Relaxed surfaces of AlGaAs2O8 (P-1)

Miller indices refer to the conventional cell with roughly a = 4.3 Å, b = 5.3 Å, c = 9.5 Å, alpha = 90.0°, beta = 92.5°, gamma = 90.0°. A slab's termination, or an adsorbate's site, needn't be the most stable one. Unless it was free, the lattice is the bulk crystal's, which may come from another functional.

A (010) slab (4 Al, 8 As, 4 Ga and 32 O atoms), relaxed in r2SCAN+rVV10:
48
Lattice="4.324 0 0 0.4016 9.4536 0 0 0 23.4107" pbc="T T F"
O 0.605 4.205 6.08
O 3.988 7.134 6.783
O 1.058 0.137 6.909
O 3.241 1.962 6.919
As 4.262 3.265 7.202
As 0.512 8.391 7.555
Al 2.157 1.16 8.146
Ga 3.005 6.148 8.071
O 3.24 4.346 8.229
O 1.115 2.666 8.36
O 1.623 7.445 8.491
O 3.597 9.089 8.516
O 1.129 0.378 9.687
O 3.212 1.935 9.651
O 1.285 5.19 9.664
Ga 2.218 3.587 9.802
O 3.583 6.755 9.762
Al 2.541 8.286 9.978
As 4.318 1.179 10.81
As 0.335 5.913 10.908
O 1.009 2.67 11.103
O 3.516 4.45 11.114
O 3.738 9.121 11.143
O 1.36 7.44 11.174
O 3.359 2.022 12.236
O 0.981 0.341 12.268
O 1.203 5.012 12.297
O 3.71 6.792 12.307
As 4.384 3.549 12.502
As 0.402 8.283 12.6
Al 2.178 1.176 13.433
O 1.137 2.707 13.648
Ga 2.501 5.875 13.608
O 3.435 4.272 13.747
O 3.591 9.084 13.724
O 1.508 7.527 13.76
O 1.123 0.373 14.894
O 3.097 2.017 14.92
O 3.604 6.796 15.051
O 1.479 5.116 15.182
Ga 1.715 3.313 15.34
Al 2.562 8.302 15.265
As 4.208 1.071 15.856
As 0.457 6.197 16.209
O 1.478 7.5 16.491
O 3.662 9.325 16.502
O 0.731 2.328 16.627
O 4.114 5.257 17.33

A (-112) slab (8 Al, 16 As, 8 Ga and 64 O atoms), relaxed in r2SCAN+rVV10:
96
Lattice="6.8311 0 0 -1.6209 11.4116 0 0 0 24.5475" pbc="T T F"
O 2.318 7.194 7.042
O -0.202 1.467 7.062
O 0.827 3.759 7.177
O 3.484 9.451 7.248
O 3.426 4.818 7.32
O -0.857 10.483 7.406
Ga 2.548 3.267 7.846
O 2.326 1.305 7.887
O 4.546 2.438 7.949
O 4.869 7.091 7.864
O 0.265 8.243 7.911
Al 5.157 8.97 7.897
As 6.284 3.045 7.971
As 2.043 8.803 7.955
As 0.686 0.539 8.238
As 3.256 6.267 8.201
Ga -0.164 6.425 8.418
Al 4.034 0.731 8.521
O 5.843 4.665 8.644
O 1.648 10.413 8.693
O 5.722 0.071 9.02
O 1.537 5.686 8.983
O 2.727 7.925 9.305
O 0.186 2.242 9.352
O 2.527 3.418 9.796
O 5.061 9.132 9.759
O 3.68 5.661 9.95
O -0.531 11.339 9.973
O -0.659 6.77 10.245
O 3.519 1.023 10.255
As 1.997 5.043 10.621
Ga 5.401 5.028 10.594
Al 1.172 10.734 10.593
As 4.569 10.8 10.615
O 4.965 3.166 10.774
O 0.684 8.963 10.771
O 0.413 4.329 10.965
O 2.962 10.127 10.959
As -0.895 8.278 11.137
Al -0.07 2.546 11.177
As 3.36 2.545 11.165
Ga 2.554 8.259 11.163
O 6.031 0.874 11.549
O 1.774 6.534 11.518
O 1.656 1.942 11.772
O 4.286 7.594 11.772
O 2.884 4.159 12.022
O 5.416 9.874 11.978
O 0.965 11.004 12.525
O 5.265 5.289 12.57
O 3.814 1.81 12.775
O -0.437 7.569 12.776
O 6.27 2.878 12.999
O 2.075 8.629 13.03
As 2.11 1.207 13.383
Al 5.54 1.206 13.371
Ga 1.295 6.904 13.384
As 4.744 6.885 13.411
O 0.887 5.036 13.588
O 3.436 10.834 13.582
O 0.505 0.586 13.773
O 3.165 6.2 13.776
As 6.112 4.363 13.933
As 1.852 10.12 13.926
Al 2.677 4.429 13.955
Ga 5.279 10.136 13.954
O 1.951 2.729 14.293
O 4.508 8.394 14.303
O 4.38 3.825 14.574
O 0.169 9.502 14.598
O 2.943 0.333 14.752
O 5.619 6.032 14.788
O 5.284 1.509 15.195
O 1.122 7.238 15.243
O -0.252 3.681 15.527
O 2.312 9.477 15.565
O 2.202 4.75 15.855
O 4.837 10.498 15.904
Al 1.436 3.02 16.027
Ga 4.013 8.738 16.129
As 4.784 3.213 16.31
As 0.594 8.897 16.347
As 6.017 0.706 16.576
O 0.924 1.314 16.598
As 1.806 6.36 16.592
O 3.585 6.921 16.637
Ga 2.922 0.485 16.702
O 3.144 2.446 16.66
Al 5.523 6.193 16.651
O -1.02 8.073 16.684
O 4.707 4.68 17.141
O 0.424 10.345 17.228
O 0.365 5.712 17.3
O 3.022 11.405 17.37
O 5.672 2.284 17.485
O 1.531 7.969 17.505

A (010) slab (6 Al, 12 As, 6 Ga and 48 O atoms), relaxed in r2SCAN+rVV10 with the first 36 atoms held:
72
Lattice="4.324 0 0 0.4016 9.4536 0 0 0 28.7017" pbc="T T F"
As 4.361 1.162 10.848
As 0.26 5.936 10.872
O 1.045 2.671 11.12
O 3.535 4.427 11.15
O 1.319 7.438 11.143
O 3.739 9.116 11.116
O 0.981 0.345 12.294
O 3.401 2.024 12.268
O 1.185 5.034 12.261
O 3.675 6.791 12.291
As 4.459 3.526 12.539
As 0.359 8.3 12.562
Al 2.203 1.179 13.535
Ga 2.413 5.921 13.508
O 1.24 2.757 13.676
O 3.402 4.292 13.713
O 1.44 7.562 13.743
O 3.556 9.044 13.706
O 1.16 0.422 14.996
O 3.276 1.904 14.959
O 1.315 5.175 14.988
O 3.477 6.709 15.026
Ga 2.304 3.545 15.194
Al 2.513 8.287 15.167
As 4.358 1.166 16.139
As 0.257 5.94 16.163
O 1.042 2.675 16.411
O 3.532 4.432 16.441
O 1.316 7.442 16.434
O 3.735 9.121 16.407
O 0.978 0.35 17.585
O 3.398 2.028 17.559
O 1.182 5.039 17.552
O 3.671 6.795 17.582
As 4.456 3.53 17.83
As 0.355 8.304 17.853
O 0.621 4.244 6.134
O 3.956 7.151 6.757
O 1.051 0.154 6.909
O 3.254 1.982 6.939
As 4.277 3.282 7.24
As 0.491 8.404 7.526
Ga 2.959 6.147 8.027
Al 2.175 1.18 8.172
O 3.238 4.357 8.254
O 1.13 2.676 8.387
O 1.592 7.448 8.463
O 3.587 9.091 8.507
O 1.138 0.376 9.693
O 3.238 1.93 9.684
O 1.258 5.196 9.664
O 3.532 6.759 9.73
Ga 2.236 3.602 9.847
Al 2.517 8.288 9.949
Al 2.2 1.179 18.753
Ga 2.48 5.864 18.855
O 1.184 2.707 18.972
O 3.458 4.27 19.038
O 1.479 7.536 19.018
O 3.579 9.09 19.008
O 1.129 0.375 20.195
O 3.124 2.018 20.238
O 3.586 6.79 20.314
O 1.478 5.109 20.448
Al 2.541 8.286 20.53
Ga 1.758 3.319 20.675
As 4.225 1.062 21.175
As 0.439 6.184 21.462
O 1.462 7.484 21.762
O 3.665 9.312 21.792
O 0.761 2.315 21.945
O 4.095 5.222 22.567
